Relaxed point defects in BiAlO3 (R3c)

Each is one defect in a periodic cell, named by the atoms that it adds and removes. Nearby atoms may have rearranged, and its site needn't be the most stable one. Unless it was free, the lattice is the bulk crystal's, which may come from another functional.

Be in place of one Al atom (Al15BeBi16O48, charge -1), loosely relaxed in r2SCAN:
80
Lattice="-5.3725 -9.3055 0 -10.7451 0 0 -5.3725 -3.1018 -8.9047" pbc="T T T"
Bi -5.372 -3.103 -8.78
Al -18.77 -10.816 -8.22
Al -13.482 -10.848 -8.221
Al -16.094 -6.253 -8.22
Al -10.741 -6.201 -8.12
O -12.041 -11.433 -7.252
O -13.696 -9.253 -7.25
O -16.308 -4.707 -7.255
O -19.993 -11.775 -7.249
O -17.284 -11.421 -7.244
O -8.29 -9.222 -7.245
O -11.98 -7.256 -7.207
O -17.358 -7.239 -7.245
O -14.583 -6.811 -7.238
O -9.203 -6.75 -7.213
O -11.03 -4.592 -7.214
O -9.349 -2.565 -7.239
Bi -16.117 -9.305 -6.761
Bi -10.754 -9.495 -6.727
Bi -7.891 -4.573 -6.732
Bi -13.596 -4.549 -6.733
Al -13.417 -7.752 -5.97
Al -8.068 -7.748 -5.973
Al -10.748 -3.118 -5.971
Be -5.373 -3.106 -5.286
O -15.886 -10.818 -5.005
O -17.543 -8.765 -5.005
O -12.184 -8.814 -5.004
O -14.938 -8.358 -5.014
O -9.573 -8.377 -5.01
O -7.77 -6.152 -5.005
O -13.213 -6.149 -4.994
O -9.453 -4.1 -5.001
O -12.287 -3.669 -5.011
O -10.531 -10.864 -4.915
O -14.888 -4.073 -4.917
O -6.826 -3.697 -4.922
Bi -10.743 -6.2 -4.555
Bi -13.437 -10.854 -4.519
Bi -18.797 -10.845 -4.52
Bi -16.11 -6.212 -4.524
Al -16.114 -9.307 -3.741
Al -10.756 -9.304 -3.716
Al -8.049 -4.666 -3.716
Al -13.422 -4.643 -3.714
O -14.617 -9.915 -2.787
O -9.252 -9.888 -2.76
O -11.011 -7.688 -2.806
O -5.588 -7.7 -2.79
O -9.312 -5.689 -2.799
O -14.68 -5.649 -2.755
O -6.539 -5.256 -2.761
O -11.899 -5.221 -2.798
O -8.284 -3.065 -2.762
O -2.919 -3.034 -2.766
O -12.015 -0.993 -2.786
O -6.646 -1.007 -2.757
Bi -13.462 -7.759 -2.302
Bi -8.048 -7.784 -2.302
Bi -10.727 -3.082 -2.3
Bi -5.372 -3.104 -2.233
Al -10.744 -6.206 -1.534
Al -5.373 -6.21 -1.503
Al -8.061 -1.551 -1.504
Al -2.683 -1.554 -1.506
O -13.185 -9.255 -0.563
O -7.86 -9.272 -0.559
O -14.84 -7.18 -0.558
O -9.499 -7.23 -0.575
O -12.256 -6.784 -0.582
O -6.893 -6.801 -0.572
O -10.484 -4.621 -0.571
O -12.164 -2.577 -0.567
O -9.54 -2.185 -0.567
O -5.146 -4.61 -0.523
O -6.789 -2.553 -0.524
O -4.191 -2.158 -0.532
Bi -8.025 -4.638 -0.066
Bi -2.708 -4.627 -0.069
Bi -5.379 -0.032 -0.068

Be in place of one Al atom (Al15BeBi16O48, charge +1), loosely relaxed in r2SCAN:
80
Lattice="-5.3725 -9.3055 0 -10.7451 0 0 -5.3725 -3.1018 -8.9047" pbc="T T T"
Bi -21.404 -12.358 -8.851
Al -18.687 -10.8 -8.254
Al -10.784 -6.192 -8.212
Al -13.398 -10.852 -8.104
Al -16.162 -6.141 -8.139
O -14.445 -2.61 -7.393
O -17.176 -11.37 -7.295
O -8.251 -9.23 -7.267
O -13.657 -9.23 -7.187
O -12.032 -7.2 -7.199
O -17.444 -7.136 -7.206
O -14.658 -6.79 -7.2
O -10.99 -4.58 -7.246
O -5.676 -4.544 -7.158
O -11.868 -11.376 -7.078
O -9.369 -6.9 -7.142
O -9.252 -2.576 -7.131
Bi -10.771 -9.101 -6.908
Bi -8.203 -4.744 -6.757
Bi -13.456 -4.556 -6.822
Bi -16.095 -9.245 -6.747
Be -5.92 -3.267 -6.06
Al -8.087 -7.808 -5.952
Al -10.766 -3.055 -5.973
Al -13.432 -7.715 -5.921
O -7.099 -3.748 -5.057
O -12.32 -3.627 -5.068
O -15.903 -10.78 -4.979
O -12.101 -8.8 -5.005
O -17.501 -8.687 -4.989
O -9.556 -8.668 -5.028
O -14.909 -8.335 -4.957
O -13.186 -6.122 -4.953
O -4.72 -2.857 -4.978
O -7.94 -6.222 -4.948
O -14.852 -4.2 -4.933
O -9.624 -4.151 -4.949
Bi -13.472 -10.828 -4.567
Bi -18.764 -10.803 -4.521
Bi -5.497 -6.264 -4.523
Bi -10.764 -6.098 -4.509
Al -16.105 -9.283 -3.709
Al -13.406 -4.649 -3.687
Al -8.108 -4.638 -3.697
Al -10.746 -9.154 -3.639
O -6.527 -1.109 -2.94
O -17.398 -10.243 -2.754
O -9.298 -9.952 -2.768
O -14.585 -9.872 -2.759
O -5.61 -7.674 -2.759
O -11.876 -5.175 -2.797
O -6.575 -5.239 -2.773
O -8.331 -3.016 -2.775
O -2.88 -3.03 -2.784
O -10.958 -7.651 -2.713
O -14.69 -5.625 -2.726
O -9.322 -5.628 -2.706
Bi -13.467 -7.708 -2.338
Bi -5.33 -3.102 -2.321
Bi -10.75 -3.022 -2.256
Bi -8.043 -7.731 -2.21
Al -10.729 -6.153 -1.485
Al -5.36 -6.189 -1.493
Al -8.029 -1.544 -1.524
Al -2.683 -1.533 -1.482
O -12.996 -9.232 -0.681
O -14.818 -7.221 -0.574
O -12.269 -6.694 -0.592
O -6.793 -2.571 -0.566
O -7.901 -9.243 -0.493
O -9.49 -7.152 -0.466
O -6.866 -6.815 -0.507
O -5.153 -4.663 -0.46
O -10.516 -4.544 -0.525
O -12.148 -2.5 -0.528
O -4.161 -2.213 -0.518
O -9.54 -2.072 -0.493
Bi -10.646 -9.277 -0.096
Bi -13.442 -4.62 -0.078
Bi -8.134 -4.621 -0.058

Be in place of one Al atom (Al15BeBi16O48, charge +3), loosely relaxed in r2SCAN:
80
Lattice="-5.3725 -9.3055 0 -10.7451 0 0 -5.3725 -3.1018 -8.9047" pbc="T T T"
Bi -21.41 -12.361 -8.842
Al -18.695 -10.801 -8.237
Al -10.783 -6.201 -8.2
Al -13.401 -10.846 -8.105
Al -16.16 -6.137 -8.134
O -14.468 -2.603 -7.367
O -17.186 -11.368 -7.268
O -8.258 -9.233 -7.265
O -11.035 -4.579 -7.265
O -13.672 -9.234 -7.168
O -12.023 -7.221 -7.216
O -17.419 -7.148 -7.176
O -14.642 -6.763 -7.198
O -5.71 -4.538 -7.154
O -11.869 -11.362 -7.072
O -9.359 -6.88 -7.147
O -9.254 -2.586 -7.127
Bi -10.776 -9.133 -6.894
Bi -16.098 -9.249 -6.762
Bi -8.227 -4.745 -6.767
Bi -13.405 -4.576 -6.846
Be -5.963 -3.283 -6.074
Al -8.093 -7.808 -5.955
Al -10.778 -3.051 -5.956
Al -13.435 -7.709 -5.925
O -7.14 -3.717 -5.081
O -15.878 -10.777 -4.973
O -12.104 -8.811 -4.978
O -17.519 -8.731 -4.984
O -9.559 -8.686 -5.031
O -14.933 -8.3 -4.958
O -13.147 -6.127 -4.961
O -9.643 -4.167 -4.958
O -12.336 -3.61 -5.041
O -7.914 -6.229 -4.925
O -14.846 -4.246 -4.931
O -4.752 -2.983 -4.89
Bi -13.499 -10.83 -4.607
Bi -5.51 -6.301 -4.587
Bi -18.744 -10.761 -4.529
Bi -10.759 -6.12 -4.515
Al -16.101 -9.276 -3.701
Al -13.383 -4.669 -3.694
Al -8.121 -4.605 -3.719
Al -10.725 -9.158 -3.629
O -6.462 -1.192 -2.93
O -9.258 -9.923 -2.754
O -14.554 -9.823 -2.763
O -5.668 -7.635 -2.781
O -11.863 -5.189 -2.793
O -6.502 -5.068 -2.81
O -2.995 -3.063 -2.759
O -8.374 -2.985 -2.793
O -12.021 -0.982 -2.763
O -10.949 -7.664 -2.691
O -14.672 -5.653 -2.749
O -9.284 -5.619 -2.684
Bi -13.448 -7.699 -2.34
Bi -5.309 -3.1 -2.283
Bi -10.735 -3.043 -2.263
Bi -8.061 -7.727 -2.222
Al -10.722 -6.151 -1.483
Al -5.345 -6.186 -1.516
Al -8.049 -1.543 -1.536
Al -2.674 -1.512 -1.47
O -12.991 -9.25 -0.663
O -14.825 -7.23 -0.581
O -12.255 -6.712 -0.573
O -6.793 -2.605 -0.61
O -7.86 -9.232 -0.48
O -9.483 -7.142 -0.453
O -6.86 -6.766 -0.525
O -5.099 -4.617 -0.528
O -10.521 -4.546 -0.505
O -12.169 -2.513 -0.523
O -4.199 -2.163 -0.528
O -9.554 -2.044 -0.493
Bi -10.664 -9.231 -0.094
Bi -8.158 -4.657 -0.068
Bi -13.388 -4.637 -0.08

Be in place of one Al atom (Al15BeBi16O48, charge +2, atomic moments summing to 0.9 μB), loosely relaxed in r2SCAN:
80
Lattice="-5.3725 -9.3055 0 -10.7451 0 0 -5.3725 -3.1018 -8.9047" pbc="T T T"
Bi -21.412 -12.353 -8.855
Al -18.696 -10.8 -8.24
Al -10.781 -6.199 -8.209
Al -13.399 -10.85 -8.105
Al -16.159 -6.14 -8.133
O -14.463 -2.615 -7.38
O -17.183 -11.372 -7.282
O -8.252 -9.234 -7.262
O -13.667 -9.229 -7.179
O -12.027 -7.208 -7.206
O -17.43 -7.147 -7.192
O -14.644 -6.776 -7.201
O -11.008 -4.582 -7.25
O -5.705 -4.545 -7.166
O -11.873 -11.371 -7.085
O -9.363 -6.888 -7.144
O -9.254 -2.582 -7.13
Bi -10.77 -9.124 -6.898
Bi -13.388 -4.59 -6.857
Bi -16.096 -9.253 -6.76
Bi -8.221 -4.753 -6.754
Be -5.962 -3.286 -6.104
Al -8.091 -7.813 -5.955
Al -10.768 -3.047 -5.965
Al -13.437 -7.709 -5.922
O -7.105 -3.725 -5.063
O -12.327 -3.62 -5.064
O -15.897 -10.774 -4.973
O -12.107 -8.799 -4.996
O -17.509 -8.71 -4.983
O -9.561 -8.673 -5.026
O -14.925 -8.314 -4.954
O -13.163 -6.119 -4.958
O -9.628 -4.153 -4.952
O -4.719 -2.949 -4.996
O -7.925 -6.229 -4.944
O -14.844 -4.222 -4.947
Bi -13.477 -10.826 -4.574
Bi -18.734 -10.771 -4.505
Bi -5.518 -6.284 -4.542
Bi -10.746 -6.111 -4.512
Al -16.1 -9.28 -3.7
Al -13.382 -4.648 -3.689
Al -8.108 -4.623 -3.706
Al -10.745 -9.151 -3.632
O -6.525 -1.114 -2.92
O -17.402 -10.254 -2.758
O -9.293 -9.946 -2.761
O -14.576 -9.847 -2.756
O -5.634 -7.657 -2.771
O -14.683 -5.63 -2.753
O -11.866 -5.189 -2.796
O -6.552 -5.183 -2.792
O -8.344 -3.002 -2.78
O -2.916 -3.038 -2.778
O -10.954 -7.654 -2.696
O -9.304 -5.623 -2.697
Bi -13.465 -7.704 -2.326
Bi -5.329 -3.103 -2.287
Bi -10.738 -3.034 -2.263
Bi -8.049 -7.727 -2.208
Al -10.724 -6.151 -1.484
Al -5.359 -6.182 -1.505
Al -8.036 -1.537 -1.529
Al -2.681 -1.531 -1.472
O -13.007 -9.237 -0.653
O -14.821 -7.216 -0.58
O -12.259 -6.703 -0.58
O -6.796 -2.575 -0.574
O -7.891 -9.24 -0.492
O -9.489 -7.148 -0.459
O -6.867 -6.794 -0.516
O -5.134 -4.639 -0.491
O -10.517 -4.544 -0.515
O -12.154 -2.511 -0.525
O -4.177 -2.187 -0.512
O -9.546 -2.057 -0.49
Bi -10.645 -9.247 -0.088
Bi -13.418 -4.637 -0.073
Bi -8.144 -4.64 -0.067
